Relaxed point defects in Nb2SiFeMn2 (Cmcm)

Each is one defect in a periodic cell, named by the atoms that it adds and removes. Nearby atoms may have rearranged, and its site needn't be the most stable one. Unless it was free, the lattice is the bulk crystal's, which may come from another functional.

One Nb vacancy (Fe8Mn16Nb15Si8, net moment 3.1 μB), relaxed in r2SCAN:
47
Lattice="-4.9102 0 7.9053 -4.9102 0 -7.9053 4.9102 -8.3814 0" pbc="T T T"
Mn -1.234 -7.678 -5.937
Fe -2.304 -5.57 -5.937
Mn -3.587 -3.431 -5.923
Fe -4.893 -1.426 -5.929
Nb 0.019 -5.641 -4.491
Nb -2.456 -1.351 -4.43
Si -2.448 -4.198 -3.937
Si -4.902 -0.009 -3.95
Nb -2.445 -6.992 -3.441
Nb -4.904 -2.796 -3.436
Fe 0.003 -6.958 -1.965
Mn -3.7 -4.911 -1.962
Mn -1.197 -4.901 -1.976
Mn 1.21 -4.913 -1.979
Fe -2.461 -2.772 -1.963
Mn -6.164 -0.712 -1.98
Mn -3.655 -0.712 -1.964
Mn -1.253 -0.71 -1.956
Nb -2.463 -6.969 -0.475
Nb 2.491 -6.974 -0.464
Nb -4.9 -2.797 -0.492
Nb 0.002 -2.787 -0.49
Si -4.896 -8.37 0.002
Si 0.005 -8.368 -0.005
Si -2.449 -4.191 0.012
Si 2.44 -4.19 -0.012
Mn -4.884 -5.633 0.391
Nb 0.017 -5.576 0.491
Nb -2.464 -1.398 0.5
Nb -7.362 -1.349 0.475
Mn -3.645 -7.665 1.975
Mn -1.24 -7.657 1.989
Mn 1.268 -7.646 1.985
Fe -2.467 -5.615 1.96
Mn -3.847 -3.526 1.97
Mn -1.192 -3.479 1.984
Fe -5.023 -1.438 1.978
Nb -2.455 -1.41 3.444
Nb 0.015 -5.582 3.468
Si -2.452 -4.203 3.946
Si -4.904 -0.001 3.958
Nb -2.46 -6.983 4.473
Nb -4.899 -2.803 4.485
Fe 0.006 -6.967 5.926
Mn -1.197 -4.903 5.948
Fe -2.452 -2.775 5.929
Mn -3.658 -0.72 5.93

One Mn vacancy (Fe8Mn15Nb16Si8, net moment 1.4 μB), relaxed in r2SCAN:
47
Lattice="-4.9102 0 7.9053 -4.9102 0 -7.9053 4.9102 -8.3814 0" pbc="T T T"
Mn -1.262 -7.669 -5.929
Fe -2.455 -5.607 -5.929
Mn -3.705 -3.475 -5.929
Fe -4.917 -1.425 -5.929
Nb -2.446 -1.403 -4.454
Nb -0.017 -5.63 -4.435
Si -2.45 -4.194 -3.957
Si -4.915 -0.004 -3.957
Nb -4.913 -2.791 -3.456
Nb -2.461 -6.979 -3.45
Fe 0.001 -6.957 -1.981
Mn -3.71 -4.898 -1.967
Mn -1.206 -4.905 -1.978
Mn 1.201 -4.898 -1.985
Fe -2.455 -2.769 -1.974
Mn -6.159 -0.715 -1.974
Mn -3.654 -0.707 -1.987
Mn -1.249 -0.715 -1.979
Nb -2.447 -6.993 -0.497
Nb 2.449 -6.979 -0.503
Nb -4.926 -2.79 -0.527
Nb -0.003 -2.791 -0.497
Si -0.003 -8.369 -0.002
Si -7.36 -4.194 0.004
Si -2.464 -4.199 0
Si -0.004 -0.004 0.005
Nb -4.927 -5.63 0.482
Nb -0.006 -5.574 0.494
Nb -7.356 -1.403 0.501
Nb -2.461 -1.349 0.485
Mn -3.656 -7.684 1.976
Mn -1.26 -7.655 1.976
Mn 1.239 -7.65 1.976
Fe -2.523 -5.598 1.976
Mn -5.993 -3.514 1.976
Mn -1.304 -3.445 1.976
Fe -4.829 -1.442 1.976
Nb -0.006 -5.574 3.458
Nb -2.461 -1.349 3.467
Si -0.003 -8.369 3.955
Si -2.464 -4.199 3.952
Nb -2.447 -6.993 4.45
Nb -4.926 -2.79 4.479
Fe 0.001 -6.957 5.934
Mn -1.206 -4.905 5.93
Fe -2.455 -2.769 5.926
Mn -3.654 -0.707 5.939

One Fe vacancy (Fe7Mn16Nb16Si8, net moment 1.6 μB), relaxed in r2SCAN:
47
Lattice="-4.9102 0 7.9053 -4.9102 0 -7.9053 4.9102 -8.3814 0" pbc="T T T"
Mn -1.253 -7.665 -5.929
Fe -2.457 -5.617 -5.929
Mn -3.711 -3.488 -5.929
Fe -4.91 -1.422 -5.929
Nb 0 -5.592 -4.452
Nb -2.514 -1.406 -4.436
Si 0 -8.378 -3.951
Si -2.459 -4.198 -3.955
Nb -2.454 -6.984 -3.454
Nb -4.91 -2.802 -3.431
Fe 0 -6.96 -1.978
Mn -3.707 -4.905 -1.972
Mn -1.203 -4.905 -1.981
Mn 1.203 -4.905 -1.981
Fe -2.455 -2.773 -1.976
Mn -6.165 -0.713 -1.965
Mn -3.655 -0.713 -1.965
Mn -1.255 -0.713 -1.988
Nb -2.456 -6.984 -0.499
Nb 2.456 -6.984 -0.499
Nb -4.91 -2.817 -0.514
Nb 0 -2.802 -0.522
Si -2.451 -4.198 0.003
Si 2.451 -4.198 0.003
Si -4.91 -0.005 -0.001
Nb -4.91 -5.592 0.499
Nb 0 -5.589 0.494
Nb -7.425 -1.406 0.483
Nb -2.396 -1.406 0.483
Mn -3.657 -7.665 1.976
Mn -1.251 -7.725 1.976
Mn 1.251 -7.725 1.976
Fe -2.454 -5.617 1.976
Mn -1.199 -3.488 1.976
Mn -6.107 -3.408 1.976
Mn -3.713 -3.408 1.976
Nb 0 -5.589 3.459
Nb -2.396 -1.406 3.469
Si -2.451 -4.198 3.95
Si -4.91 -0.005 3.954
Nb -2.456 -6.984 4.451
Nb -4.91 -2.817 4.467
Fe 0 -6.96 5.931
Mn -1.203 -4.905 5.933
Fe -2.455 -2.773 5.929
Mn -3.655 -0.713 5.917
Si 0 -8.378 7.904

One Si vacancy (Fe8Mn16Nb16Si7), relaxed in r2SCAN:
47
Lattice="-4.9102 0 7.9053 -4.9102 0 -7.9053 4.9102 -8.3814 0" pbc="T T T"
Mn -1.236 -7.703 -6.035
Fe -4.91 -1.42 -6.013
Fe -2.45 -5.62 -5.936
Mn -3.705 -3.481 -5.926
Nb 0 -5.586 -4.475
Nb -2.446 -1.4 -4.442
Si -2.447 -4.19 -3.953
Si -4.91 -0.008 -3.999
Nb -2.446 -6.981 -3.463
Nb -4.91 -2.796 -3.454
Fe 0 -6.961 -2.006
Mn -3.705 -4.901 -1.979
Mn -1.202 -4.899 -1.984
Mn 1.202 -4.899 -1.984
Fe -2.45 -2.761 -1.97
Mn -6.163 -0.707 -1.992
Mn -3.658 -0.707 -1.992
Mn -1.236 -0.679 -1.871
Nb -2.392 -6.957 -0.498
Nb 2.392 -6.957 -0.498
Nb -4.91 -2.802 -0.501
Nb 0 -2.821 -0.476
Si -2.455 -4.191 0
Si 2.455 -4.191 0
Si -4.91 0 0
Nb -4.91 -5.56 0.476
Nb 0 -5.58 0.501
Nb -7.302 -1.424 0.497
Nb -2.518 -1.424 0.497
Mn -3.674 -7.703 1.871
Mn -1.252 -7.674 1.992
Mn 1.252 -7.674 1.992
Fe -2.46 -5.62 1.97
Mn -6.112 -3.482 1.984
Mn -3.708 -3.482 1.984
Mn -1.205 -3.481 1.979
Fe -4.91 -1.42 2.006
Nb 0 -5.585 3.454
Nb -2.464 -1.4 3.463
Si 0 -8.373 3.999
Si -2.463 -4.19 3.953
Nb -2.464 -6.981 4.442
Nb -4.91 -2.795 4.475
Mn -1.205 -4.901 5.926
Fe -2.461 -2.761 5.936
Fe 0 -6.961 6.013
Mn -3.674 -0.679 6.035
